Relaxed point defects in Zn3In2O6 (P1)

Each is one defect in a periodic cell, named by the atoms that it adds and removes. Nearby atoms may have rearranged, and its site needn't be the most stable one. Unless it was free, the lattice is the bulk crystal's, which may come from another functional.

In in place of one O atom (In17O47Zn24, charge +4, atomic moments summing to 0.7 μB), loosely relaxed in r2SCAN:
88
Lattice="5.8073 -6.7303 0.0029 5.8229 6.7256 0.0017 1.0061 1.7083 14.1542" pbc="T T T"
Zn 8.736 -1.624 0.039
Zn 5.858 0.045 0.131
In 8.779 1.709 0.131
Zn 5.715 3.347 0.099
Zn 2.817 -1.68 0.391
O 4.972 -5.034 0.541
O 4.847 -1.614 0.527
O 1.966 0.235 0.525
O 4.535 1.652 0.501
O 7.674 3.391 0.459
O 4.89 5.166 0.475
O 7.703 0.015 0.611
In 2.447 2.24 1.239
O 6.212 -3.511 2.422
O 8.628 -1.907 2.37
O 2.889 -1.73 2.549
O 5.819 3.228 2.469
Zn 5 -5.049 2.642
In 4.868 5.021 2.645
In 4.949 -1.837 2.677
Zn 7.848 -0.053 2.667
Zn 7.718 3.31 2.725
O 8.847 1.668 2.892
Zn 4.937 1.652 2.979
Zn 2.056 -0.109 3.058
O 5.896 -0.022 3.094
O 5.938 6.733 3.118
O 2.924 1.731 3.191
Zn 7.704 -3.071 3.55
O 4.848 -1.873 4.926
O 7.683 3.47 4.926
O 4.781 4.895 4.938
O 7.955 -0.158 4.952
O 10.832 1.817 5.027
O 2.09 -0.093 5.166
In 8.774 1.739 5.218
O 4.991 1.754 5.164
O 7.726 -3.232 5.425
In 5.917 -0.116 5.37
In 5.825 6.666 5.37
Zn 2.977 -1.798 5.575
In 2.98 1.717 5.604
Zn 5.892 3.437 5.678
Zn 5.773 -3.343 5.844
Zn 8.864 -1.636 5.825
O 8.749 1.723 7.408
O 2.964 -1.663 7.529
O 5.852 0.021 7.502
O 5.807 6.736 7.503
O 8.761 -1.564 7.735
O 2.917 1.725 7.714
O 5.861 3.459 7.658
O 5.819 -3.284 7.766
Zn 1.929 -0.068 8.078
Zn 4.939 1.728 8.101
Zn 10.657 1.701 8.134
Zn 7.852 3.398 8.077
Zn 7.768 -3.218 8.199
Zn 4.823 -1.594 8.212
Zn 7.78 0.118 8.184
Zn 4.863 5.108 8.26
O 1.852 -0.036 10.036
O 7.856 3.472 10.043
O 4.743 -1.492 10.146
O 7.693 0.211 10.134
O 10.68 1.776 10.068
O 4.817 1.85 10.064
O 7.835 -3.151 10.178
O 4.738 5.138 10.235
In 2.764 1.691 10.76
In 5.957 3.541 10.889
In 5.796 -3.239 11.071
In 5.756 0.151 11.138
In 8.748 1.834 11.107
In 5.785 6.838 11.235
In 8.628 -1.43 11.318
In 8.712 5.186 11.274
O 6.823 -4.919 12.089
O 6.632 -1.536 12.13
O 9.669 0.264 12.207
O 9.703 3.473 12.189
O 6.764 5.111 12.218
O 3.851 0.376 12.298
O 6.554 1.902 12.282
In 4.387 2.42 13.11
O 8.784 -1.684 13.795
Zn 1.066 1.74 14.038
Zn 6.768 -1.575 14.079

In in place of one Zn atom (In17O48Zn23, charge +1), loosely relaxed in r2SCAN:
88
Lattice="5.8073 -6.7303 0.0029 5.8229 6.7256 0.0017 1.0061 1.7083 14.1542" pbc="T T T"
Zn 2.876 -1.632 0.113
In 8.748 1.717 0.079
Zn 5.839 -3.304 0.15
In 2.914 1.725 0.178
Zn 5.823 3.401 0.156
O 4.911 -5.067 0.591
O 7.789 -3.224 0.613
O 4.832 -1.61 0.555
O 1.854 0.011 0.617
O 7.717 -0.022 0.575
O 4.931 1.626 0.591
O 7.766 3.423 0.577
O 4.801 5.116 0.587
O 5.847 -3.414 2.618
Zn 7.758 0.046 2.566
O 5.848 3.316 2.594
Zn 4.859 -5.029 2.694
In 4.819 -1.685 2.737
Zn 1.922 0.061 2.717
Zn 4.89 1.683 2.71
Zn 7.741 -3.283 2.785
O 2.807 -1.628 2.778
Zn 7.743 3.403 2.777
In 4.823 5.045 2.757
O 2.937 1.74 2.954
O 8.73 1.677 3.069
O 8.615 -1.565 3.161
O 5.903 0.055 3.173
O 5.838 6.806 3.151
O 4.766 -1.777 5.024
O 7.655 3.52 5.047
O 7.623 -3.244 5.073
O 2.061 -0.031 5.145
O 4.939 1.836 5.108
O 4.847 4.952 5.054
O 10.769 1.817 5.201
In 2.91 1.808 5.334
In 8.745 1.828 5.302
Zn 8.738 -1.704 5.372
In 5.771 -0.014 5.374
In 5.854 6.714 5.405
Zn 2.9 -1.7 5.596
Zn 5.822 -3.268 5.7
O 7.815 0.015 5.677
Zn 5.851 3.429 5.704
O 8.834 -1.759 7.548
O 2.914 1.714 7.524
O 2.918 -1.63 7.596
O 5.707 0.023 7.561
O 8.814 1.84 7.556
O 5.83 6.739 7.562
O 5.863 -3.27 7.675
O 5.864 3.364 7.672
In 7.807 0.014 7.945
Zn 1.964 0.04 8.132
Zn 10.758 1.747 8.139
Zn 7.804 -3.354 8.159
Zn 4.796 -1.671 8.213
Zn 4.804 1.742 8.188
Zn 7.786 3.466 8.183
Zn 4.909 5.037 8.191
O 7.768 0.033 10.024
O 7.817 -3.31 10.121
O 1.964 0.051 10.097
O 4.875 1.731 10.137
O 10.709 1.727 10.092
O 7.804 3.44 10.13
O 4.883 5.094 10.142
O 4.874 -1.615 10.156
In 5.875 -3.302 11.138
In 8.762 1.731 11.091
In 8.745 -1.628 11.181
In 5.83 0.043 11.222
In 2.941 1.716 11.171
In 5.872 3.422 11.175
In 8.741 5.126 11.201
In 5.86 6.775 11.176
O 6.803 -4.99 12.195
O 9.699 0.074 12.169
O 6.851 1.719 12.166
O 3.918 3.416 12.233
O 9.741 3.397 12.169
O 6.832 -1.626 12.264
O 3.892 0.066 12.265
O 6.811 5.102 12.276
Zn 9.738 0.068 14.115
Zn 6.814 1.689 14.115
Zn 12.623 1.691 14.152

In in place of one Zn atom (In17O48Zn23, charge -1), loosely relaxed in r2SCAN:
88
Lattice="5.8073 -6.7303 0.0029 5.8229 6.7256 0.0017 1.0061 1.7083 14.1542" pbc="T T T"
Zn 5.746 -3.355 0.184
In 8.707 -1.642 0.234
In 8.708 1.772 0.163
O 4.902 -5.151 0.598
O 7.708 -3.433 0.555
O 4.773 -1.598 0.584
O 1.918 -0.055 0.623
O 7.579 0.086 0.645
O 4.951 1.739 0.577
O 4.988 5.05 0.622
O 7.715 3.51 0.687
O 8.649 -1.649 2.512
O 5.832 -3.396 2.56
Zn 1.968 0.059 2.629
Zn 4.869 1.714 2.57
Zn 4.89 -5.055 2.723
Zn 7.725 -3.367 2.829
In 4.785 -1.668 2.767
Zn 7.725 0.07 2.796
Zn 7.729 3.429 2.808
In 4.887 5.011 2.817
O 8.755 1.743 2.998
O 2.967 1.687 3.145
O 2.775 -1.598 3.163
O 5.793 0.115 3.196
O 5.836 3.241 3.2
O 5.919 6.779 3.196
O 7.677 -3.163 4.996
O 4.859 -1.781 5.042
O 7.9 -0.062 5.032
O 10.802 1.843 5.086
O 4.727 5.01 5.062
In 8.78 1.768 5.35
O 7.737 3.482 5.254
In 5.873 -0.032 5.425
In 2.911 1.834 5.374
In 5.825 6.725 5.432
Zn 2.968 -1.673 5.501
Zn 5.852 3.45 5.501
O 2.029 0.006 5.594
Zn 5.87 -3.288 5.7
Zn 8.708 -1.685 5.709
O 4.929 1.761 5.662
O 8.76 1.7 7.529
O 3.01 -1.656 7.594
O 5.909 -0.042 7.572
O 2.875 1.837 7.579
O 5.874 3.506 7.602
O 5.76 6.778 7.572
O 5.826 -3.329 7.655
O 8.733 -1.631 7.654
Zn 4.893 1.767 7.946
Zn 1.99 0.044 7.952
Zn 7.803 3.444 8.043
Zn 7.742 -3.28 8.193
Zn 4.87 -1.644 8.18
Zn 7.802 0.057 8.178
Zn 10.675 1.73 8.175
Zn 4.865 5.086 8.158
O 1.938 0.042 9.973
O 4.886 1.704 9.973
O 7.814 3.401 10.04
O 7.75 -3.276 10.136
O 4.891 -1.643 10.134
O 7.788 0.053 10.128
O 10.669 1.743 10.132
O 4.836 5.132 10.119
In 2.931 1.703 10.979
In 5.857 3.404 10.994
In 8.734 1.748 11.142
In 8.736 5.112 11.05
In 5.863 6.784 11.109
In 5.845 -3.303 11.207
In 8.713 -1.617 11.189
In 5.83 0.051 11.152
O 3.864 0.07 12.147
O 3.929 3.366 12.087
O 6.822 5.085 12.144
O 6.837 -5.022 12.158
O 6.775 1.76 12.152
O 9.689 3.435 12.217
O 6.789 -1.617 12.292
O 9.723 0.073 12.262
Zn 3.897 0.038 14.106
Zn 1.059 1.691 14.1
Zn 6.746 1.71 14.096
In 3.955 3.335 14.147
Zn 6.89 5.114 14.091
